Relaxed surfaces of In2Pd2O7 (Fd-3m)

Miller indices refer to the conventional cell with roughly a = 9.9 Å. A slab's termination, or an adsorbate's site, needn't be the most stable one. Unless it was free, the lattice is the bulk crystal's, which may come from another functional.

A (110) slab (12 In, 42 O and 12 Pd atoms), relaxed in r2SCAN+rVV10:
66
Lattice="7.0114 0 0 0 9.9156 0 0 0 24.8571" pbc="T T F"
O 3.556 6.213 7.199
O 6.961 6.213 7.199
Pd 1.753 6.777 7.35
In 5.259 7.215 7.428
O 4.583 3.724 7.561
O 5.934 3.724 7.561
O 1.753 4.043 8.712
O 1.753 8.235 8.711
O 5.259 8.726 8.801
Pd 3.582 4.939 8.867
Pd 6.935 4.939 8.867
O 1.753 1.133 8.955
O 5.259 1.436 8.962
In 3.542 0.141 9.165
In 6.975 0.141 9.165
O 5.259 5.874 9.188
O 3.721 3.739 10.404
O 6.796 3.739 10.404
O 0.315 6.202 10.407
O 3.191 6.202 10.407
In 1.753 2.626 10.521
Pd 1.753 7.467 10.615
Pd 5.259 2.51 10.68
In 5.259 7.49 10.725
O 0.204 8.708 10.883
O 3.302 8.708 10.883
O 3.703 1.354 11.003
O 6.814 1.354 11.003
Pd 0.016 0.044 12.429
Pd 3.49 0.044 12.429
O 1.753 0.921 12.429
O 5.259 3.502 12.429
O 1.753 3.74 12.429
In 0.029 4.998 12.429
In 3.477 4.998 12.429
O 5.259 6.237 12.429
O 1.753 6.631 12.429
O 5.259 9.075 12.429
O 3.703 1.354 13.854
O 6.814 1.354 13.854
O 0.204 8.708 13.974
O 3.302 8.708 13.974
In 5.259 7.49 14.132
Pd 5.259 2.51 14.177
Pd 1.753 7.467 14.242
In 1.753 2.626 14.336
O 0.315 6.202 14.45
O 3.191 6.202 14.45
O 3.721 3.739 14.453
O 6.796 3.739 14.453
In 3.542 0.141 15.692
In 6.975 0.141 15.692
O 5.259 5.874 15.669
O 1.753 1.133 15.902
O 5.259 1.436 15.895
Pd 3.582 4.939 15.99
Pd 6.935 4.939 15.99
O 1.753 4.043 16.145
O 1.753 8.235 16.146
O 5.259 8.726 16.056
O 4.583 3.724 17.296
O 5.934 3.724 17.296
In 5.259 7.215 17.429
Pd 1.753 6.777 17.507
O 3.556 6.213 17.658
O 6.961 6.213 17.658

A (331) slab (20 In, 70 O and 20 Pd atoms), relaxed in r2SCAN+rVV10 with the first 42 atoms held:
110
Lattice="7.0114 0 0 3.5057 15.281 0 0 0 25.4506" pbc="T T F"
O 5.259 5.708 10.735
Pd 3.506 4.826 10.943
Pd 7.011 4.826 10.943
Pd 5.259 12.466 10.943
In 8.764 12.466 10.943
O 1.753 3.943 11.151
O 3.741 11.314 11.456
O 6.776 11.314 11.456
O 5.259 1.53 11.72
O 1.753 1.206 11.796
O 3.27 8.901 12.025
O 7.247 8.901 12.025
In 0 0 12.08
In 3.506 0 12.08
O 3.27 6.38 12.136
O 7.247 6.38 12.136
Pd 1.753 7.64 12.08
In 5.259 7.64 12.08
O 5.259 13.751 12.441
O 8.764 14.075 12.365
O 3.741 3.967 12.704
O 6.776 3.967 12.704
O 8.764 11.338 13.01
In 1.753 2.815 13.218
Pd 5.259 2.815 13.218
Pd 3.506 10.455 13.218
Pd 7.011 10.455 13.218
O 5.259 9.573 13.426
O 3.741 1.663 13.731
O 6.776 1.663 13.731
O 1.753 7.16 13.994
O 5.259 6.836 14.071
O 3.741 14.531 14.3
O 6.776 14.531 14.3
In 3.506 5.63 14.355
In 7.011 5.63 14.355
O 3.741 12.01 14.41
O 6.776 12.01 14.41
Pd 5.259 13.27 14.355
In 8.764 13.27 14.355
O 1.753 4.423 14.639
O 5.259 4.1 14.716
O 1.753 5.445 7.132
O 5.259 5.175 7.257
O 3.751 12.953 7.433
O 6.766 12.953 7.433
O 3.64 10.48 7.6
O 6.877 10.48 7.6
Pd 5.259 11.658 7.601
In 3.515 4.051 7.717
In 7.002 4.051 7.717
In 8.764 11.674 7.684
O 5.259 2.507 7.83
O 1.753 2.863 7.811
O 3.334 7.886 8.086
O 7.183 7.886 8.086
O 5.259 15.266 8.443
Pd 1.753 6.793 8.579
In 5.259 6.807 8.602
Pd 3.542 14.417 8.68
Pd 6.975 14.417 8.68
O 8.764 13.563 8.878
O 3.277 5.679 9.207
O 7.24 5.679 9.207
O 5.259 11.147 9.46
In 3.466 9.506 9.631
In 7.051 9.506 9.631
O 8.764 10.813 9.631
In 1.753 1.964 9.728
O 3.723 0.734 9.834
O 6.794 0.734 9.834
Pd 5.259 2.01 9.76
O 3.736 3.238 9.8
O 6.781 3.238 9.8
O 8.764 8.083 10.13
O 5.259 8.43 10.071
O 3.729 13.624 10.43
O 6.788 13.624 10.43
O 3.262 9.578 14.971
O 7.255 9.578 14.971
O 1.753 1.659 15.336
Pd 3.503 0.773 15.546
Pd 7.014 0.773 15.546
Pd 8.764 8.475 15.547
In 5.259 8.48 15.552
O 8.764 15.176 15.714
O 3.3 7.314 16.033
O 7.217 7.314 16.033
O 8.764 12.357 16.204
O 5.259 12.688 16.216
O 3.705 4.773 16.53
O 6.812 4.773 16.53
In 1.753 3.528 16.598
Pd 5.259 3.529 16.574
In 3.475 11.156 16.679
In 7.043 11.156 16.679
O 3.752 2.327 16.756
O 6.765 2.327 16.756
O 5.259 10.062 16.901
O 8.764 9.748 17.1
O 3.756 15.097 17.281
O 6.761 15.097 17.281
In 8.764 13.914 17.609
Pd 3.51 6.29 17.725
Pd 7.008 6.29 17.725
O 5.259 7.138 17.677
Pd 5.259 13.871 17.675
O 1.753 5.416 18.018
O 3.615 12.758 18.208
O 6.902 12.758 18.208

A (110) slab (20 In, 70 O and 20 Pd atoms), relaxed in r2SCAN+rVV10 with the first 34 atoms held:
110
Lattice="7.0114 0 0 0 9.9156 0 0 0 31.8685" pbc="T T F"
O 3.741 1.239 13.946
O 6.776 1.239 13.946
O 0.235 8.676 13.946
O 3.27 8.676 13.946
In 1.753 2.479 14.181
Pd 5.259 2.479 14.181
Pd 1.753 7.437 14.181
In 5.259 7.437 14.181
O 3.741 3.718 14.417
O 6.776 3.718 14.417
O 0.235 6.197 14.417
O 3.27 6.197 14.417
In 0 0 15.934
In 3.506 0 15.934
O 1.753 1.239 15.934
O 5.259 1.572 15.934
O 1.753 4.051 15.934
Pd 0 4.958 15.934
Pd 3.506 4.958 15.934
O 5.259 5.864 15.934
O 1.753 8.343 15.934
O 5.259 8.676 15.934
O 3.741 3.718 17.452
O 6.776 3.718 17.452
O 0.235 6.197 17.452
O 3.27 6.197 17.452
In 1.753 2.479 17.687
Pd 5.259 2.479 17.687
Pd 1.753 7.437 17.687
In 5.259 7.437 17.687
O 3.741 1.239 17.922
O 6.776 1.239 17.922
O 0.235 8.676 17.922
O 3.27 8.676 17.922
O 3.557 6.202 7.192
O 6.961 6.202 7.192
Pd 1.753 6.765 7.35
In 5.259 7.202 7.433
O 4.583 3.704 7.545
O 5.935 3.704 7.545
O 1.753 4.027 8.684
O 1.753 8.218 8.724
Pd 3.586 4.919 8.849
Pd 6.931 4.919 8.849
O 5.259 8.692 8.827
O 1.753 1.102 8.953
O 5.259 1.399 8.953
In 3.542 0.11 9.185
In 6.975 0.11 9.185
O 5.259 5.848 9.184
O 3.725 3.71 10.384
O 6.792 3.71 10.384
O 0.312 6.177 10.391
O 3.194 6.177 10.391
In 1.753 2.619 10.469
Pd 1.753 7.435 10.616
Pd 5.259 2.47 10.665
In 5.259 7.464 10.739
O 0.212 8.683 10.9
O 3.294 8.683 10.9
O 3.707 1.327 11.02
O 6.81 1.327 11.02
O 5.259 3.423 12.415
O 1.753 3.704 12.388
In 0.015 4.954 12.402
In 3.491 4.954 12.402
O 5.259 6.195 12.428
O 1.753 6.556 12.411
O 5.259 9.028 12.441
Pd 0.009 0.008 12.457
Pd 3.497 0.008 12.457
O 1.753 0.893 12.48
Pd 0.009 0.008 19.411
Pd 3.497 0.008 19.411
O 1.753 0.893 19.388
O 5.259 6.195 19.44
O 5.259 9.028 19.428
O 5.259 3.423 19.453
O 1.753 3.704 19.481
In 0.015 4.954 19.466
In 3.491 4.954 19.466
O 1.753 6.556 19.457
O 3.707 1.327 20.848
O 6.81 1.327 20.848
O 0.212 8.683 20.968
O 3.294 8.683 20.968
In 5.259 7.464 21.129
Pd 5.259 2.47 21.203
Pd 1.753 7.435 21.253
In 1.753 2.619 21.399
O 3.725 3.71 21.485
O 6.792 3.71 21.485
O 0.312 6.177 21.477
O 3.194 6.177 21.477
In 3.542 0.11 22.684
In 6.975 0.11 22.684
O 5.259 5.848 22.685
O 1.753 1.102 22.915
O 5.259 1.399 22.915
Pd 3.586 4.919 23.019
Pd 6.931 4.919 23.019
O 5.259 8.692 23.042
O 1.753 8.218 23.145
O 1.753 4.027 23.185
O 4.583 3.704 24.323
O 5.935 3.704 24.323
In 5.259 7.202 24.435
Pd 1.753 6.765 24.518
O 3.557 6.202 24.676
O 6.961 6.202 24.676
